Relaxed surfaces of HgHf15C8N8 (P1)

Miller indices refer to the conventional cell with roughly a = 7.3 Å, b = 7.3 Å, c = 8.6 Å, alpha = 115.0°, beta = 75.3°, gamma = 107.5°. A slab's termination, or an adsorbate's site, needn't be the most stable one. Unless it was free, the lattice is the bulk crystal's, which may come from another functional.

A (010) slab (16 C, 30 Hf, 2 Hg and 16 N atoms), relaxed in r2SCAN with the first 24 atoms held:
64
Lattice="7.285 0 0 -2.1818 8.3427 0 0 0 27.4539" pbc="T T F"
N 0.003 1.239 11.4
Hf 5.091 1.978 11.365
Hf 2.183 0.614 11.779
C 2.212 8.229 11.945
Hf 4.381 7.52 12.163
N -0.73 6.821 12.352
Hf 1.489 6.149 12.523
C 3.651 5.415 12.742
Hf 5.816 4.69 12.963
N 0.782 4.144 13.103
Hf 2.869 3.319 13.332
C 4.98 2.66 13.511
Hg -0.196 1.852 13.943
N 2.328 1.161 13.968
Hf 4.408 0.505 14.138
C 4.362 8.01 14.391
Hf -0.74 7.436 14.58
N 1.463 6.749 14.767
Hf 3.649 6.007 14.955
C 5.839 5.335 15.162
Hf 0.706 4.631 15.381
N 2.903 3.939 15.561
Hf 5.125 3.243 15.742
C 0.026 2.586 16.102
Hg -0.831 7.849 6.786
N 2.397 6.679 7.703
Hf 4.334 6.031 7.876
C -0.779 5.394 8.04
Hf 1.389 4.906 8.215
N 3.682 4.126 8.404
Hf 5.864 3.44 8.71
C 0.732 2.745 8.767
Hf 2.895 2.111 9.039
N 5.111 1.389 9.171
Hf 0.058 0.735 9.357
C 2.189 0.017 9.561
Hf 2.168 7.648 9.566
N 4.41 6.881 9.846
Hf -0.68 6.274 10.085
C 1.45 5.499 10.311
Hf 3.624 4.776 10.616
N 5.835 4.065 10.751
Hf 0.747 3.406 11.005
C 2.904 2.682 11.138
Hf 2.185 1.88 16.108
N 4.388 1.139 16.384
Hf 6.593 0.409 16.515
C -0.715 8.087 16.742
Hf 1.443 7.367 16.916
N 3.667 6.686 17.242
Hf -1.445 5.914 17.427
C 0.716 5.276 17.644
N 5.102 3.799 17.909
Hf 2.906 4.541 18.042
Hf -0.002 3.121 18.137
C 2.209 2.445 18.344
Hf 4.37 1.713 18.44
N 6.556 1.102 18.718
Hf 1.455 0.401 18.813
C 1.462 8.083 19.123
Hf 3.696 7.265 19.316
N -1.404 6.808 19.437
Hf 0.74 6.161 19.697
C 2.727 5.503 19.913

A (010) slab (16 C, 30 Hf, 2 Hg and 16 N atoms), relaxed in r2SCAN with the first 24 atoms held:
64
Lattice="7.285 0 0 -2.1818 8.3427 0 0 0 27.6323" pbc="T T F"
C 2.212 8.229 11.497
Hf 4.381 7.52 11.715
N -0.73 6.821 11.904
Hf 1.489 6.149 12.075
C 3.651 5.415 12.294
Hf 5.816 4.69 12.514
N 0.782 4.144 12.655
Hf 2.869 3.319 12.884
C 4.98 2.66 13.063
N 2.328 1.161 13.519
Hg -0.196 1.852 13.495
Hf 4.408 0.505 13.689
C 4.362 8.01 13.943
Hf -0.74 7.436 14.131
N 1.463 6.749 14.319
Hf 3.649 6.007 14.507
C 5.839 5.335 14.714
Hf 0.706 4.631 14.933
N 2.903 3.939 15.113
Hf 5.125 3.243 15.293
Hf 2.17 1.851 15.73
C 0.026 2.586 15.654
N 4.389 1.141 15.918
Hf 6.587 0.434 16.135
C -0.536 5.258 7.555
Hf 1.451 4.597 7.77
N 3.598 3.956 8.037
Hf 5.782 3.496 8.16
C 0.741 2.677 8.327
Hf 2.938 2.01 8.643
N 5.104 1.302 8.722
Hf 0.011 0.677 8.923
C 0.016 8.308 9.119
Hf -0.7 6.212 9.432
Hf 2.203 7.668 9.397
N 4.371 6.947 9.548
C 1.478 5.469 9.814
Hf 3.645 4.843 10.038
N 5.821 4.074 10.239
Hf 0.737 3.377 10.561
C 2.905 2.667 10.717
N 0.017 1.236 10.895
Hf 5.088 1.982 10.96
Hf 2.183 0.556 11.355
C -0.721 8.092 16.318
Hf 1.43 7.364 16.478
N 3.645 6.676 16.79
Hf -1.463 5.938 16.918
C 0.702 5.283 17.14
Hf 2.949 4.551 17.34
N 5.092 3.811 17.42
Hf -0.064 3.178 17.847
Hf 4.4 1.674 18.036
C 2.227 2.508 18.053
N 6.519 1.032 18.273
Hf 1.456 0.342 18.42
C 1.485 8.021 18.699
Hf 3.639 7.216 18.849
N -1.427 6.785 18.989
Hf 0.619 5.954 19.216
C 2.795 5.292 19.448
N 0.248 3.927 19.887
Hf 2.183 3.423 20.044
Hg 5.188 3.308 20.567

A (001) slab (16 C, 30 Hf, 2 Hg and 16 N atoms), relaxed in r2SCAN with the first 28 atoms held:
64
Lattice="7.285 0 0 -2.1863 6.9508 0 0 0 30.0804" pbc="T T F"
Hf -1.454 6.389 11.762
N 0.734 1.764 11.973
Hf 0.713 4.048 12.235
C 0.736 6.329 12.463
Hf 2.923 1.672 12.695
N 2.963 3.974 12.794
Hf 2.888 6.268 13.197
C 5.092 1.601 13.415
Hf 5.051 3.877 13.645
N 5.085 6.175 13.906
Hf -0.012 1.55 14.149
C -0.123 3.795 14.323
Hf 0.022 6.081 14.619
N 2.185 1.306 14.847
Hg 1.985 3.892 15.233
C 2.208 6.169 15.364
Hf 4.365 1.422 15.57
N 4.51 3.656 15.884
Hf 4.352 5.964 16.073
C 6.576 1.303 16.306
Hf -0.695 3.567 16.555
N -0.714 5.872 16.802
Hf 1.459 1.239 17.045
C 1.441 3.488 17.427
Hf 1.484 5.808 17.538
N 3.633 1.151 17.764
Hf 3.624 3.447 18.029
C 3.639 5.72 18.243
Hg 0.038 6.363 6.912
C 2.358 2.44 7.695
Hf 2.336 4.53 7.958
N 2.389 6.82 8.295
Hf 4.341 2.053 8.406
C 4.397 4.46 8.615
Hf 4.355 6.713 9
N 6.539 2.04 9.156
Hf -0.824 4.342 9.349
Hf 1.448 1.957 9.576
C -0.757 6.633 9.619
N 1.477 4.303 9.942
Hf 1.389 6.575 10.258
C 3.639 1.888 10.492
Hf 3.664 4.153 10.77
N 3.663 6.487 11.004
Hf 5.841 1.848 11.292
C 5.833 4.116 11.465
Hf 5.827 1.025 18.436
N 5.827 3.361 18.762
Hf -1.49 5.667 18.926
C 0.727 0.979 19.196
Hf 0.727 3.253 19.429
N 0.72 5.597 19.748
Hf 2.961 0.939 20.034
C 2.921 3.19 20.252
N 5.147 0.867 20.582
Hf 2.94 5.463 20.613
Hf 5.194 3.156 20.788
C 5.123 5.387 21.133
Hf -0.011 0.708 21.232
N -0.044 3.004 21.556
Hf 0.025 5.459 21.783
C 2.037 0.699 22.024
Hf 1.918 2.936 22.218
N 1.956 4.979 22.406

A (01-1) slab (16 C, 30 Hf, 2 Hg and 16 N atoms), relaxed in r2SCAN with the first 28 atoms held:
64
Lattice="7.285 0 0 0.0046 8.6254 0 0 0 28.583" pbc="T T F"
N 1.456 3.703 11.773
N 5.094 8.015 11.754
Hf 6.567 4.308 12.17
Hf 2.897 8.609 12.152
C 0.74 0.615 12.532
C 4.399 4.943 12.555
Hf 5.835 1.217 12.896
Hf 2.187 5.55 12.988
N 0.008 6.249 13.203
N 3.649 1.851 13.325
Hf 1.447 2.448 13.714
Hf 5.096 6.767 13.732
C 6.549 2.97 14.017
C 2.915 7.403 14.103
Hf 4.413 3.717 14.475
Hf 0.745 8.016 14.485
N 2.333 4.279 14.851
N 5.842 8.624 14.888
Hf 3.631 0.614 15.275
Hg 7.093 4.758 15.352
C 1.462 1.25 15.657
C 4.984 5.617 15.667
Hf 6.592 1.843 16.048
Hf 2.873 6.189 16.041
N 4.394 2.475 16.431
N 0.786 6.909 16.505
Hf 2.175 3.087 16.837
Hf 5.821 7.376 16.819
Hf 7.163 1.367 7.741
C 5.14 1.955 8.026
Hg 2.276 7.929 8.267
Hf 3.028 2.482 8.488
N 0.732 3.038 8.69
Hf 5.84 3.724 9.19
C 7.183 0.15 9.392
C 3.632 4.306 9.457
Hf 5.107 0.703 9.896
Hf 1.487 4.843 9.945
N 6.592 5.487 10.246
N 2.972 1.38 10.256
Hf 0.761 1.797 10.653
Hf 4.326 6.084 10.67
C 5.831 2.477 11.009
C 2.201 6.73 10.988
Hf 0.046 7.366 11.222
Hf 3.674 3.097 11.472
C 3.665 8.003 17.196
C 0.075 3.648 17.425
Hf 1.511 0.056 17.524
Hf 5.151 4.259 17.777
N 2.87 5.009 17.914
N 6.556 0.588 18.075
Hf 0.746 5.671 18.244
Hf 4.327 1.291 18.532
C 5.877 6.19 18.72
C 2.161 1.733 18.814
Hf 3.674 6.779 19.018
Hf 7.214 2.272 19.265
N 5.264 2.94 19.306
N 1.483 7.339 19.465
Hf 6.46 8.025 19.916
C 4.308 8.463 20.217
Hf 2.14 0.409 20.508
N 0.182 0.959 20.856
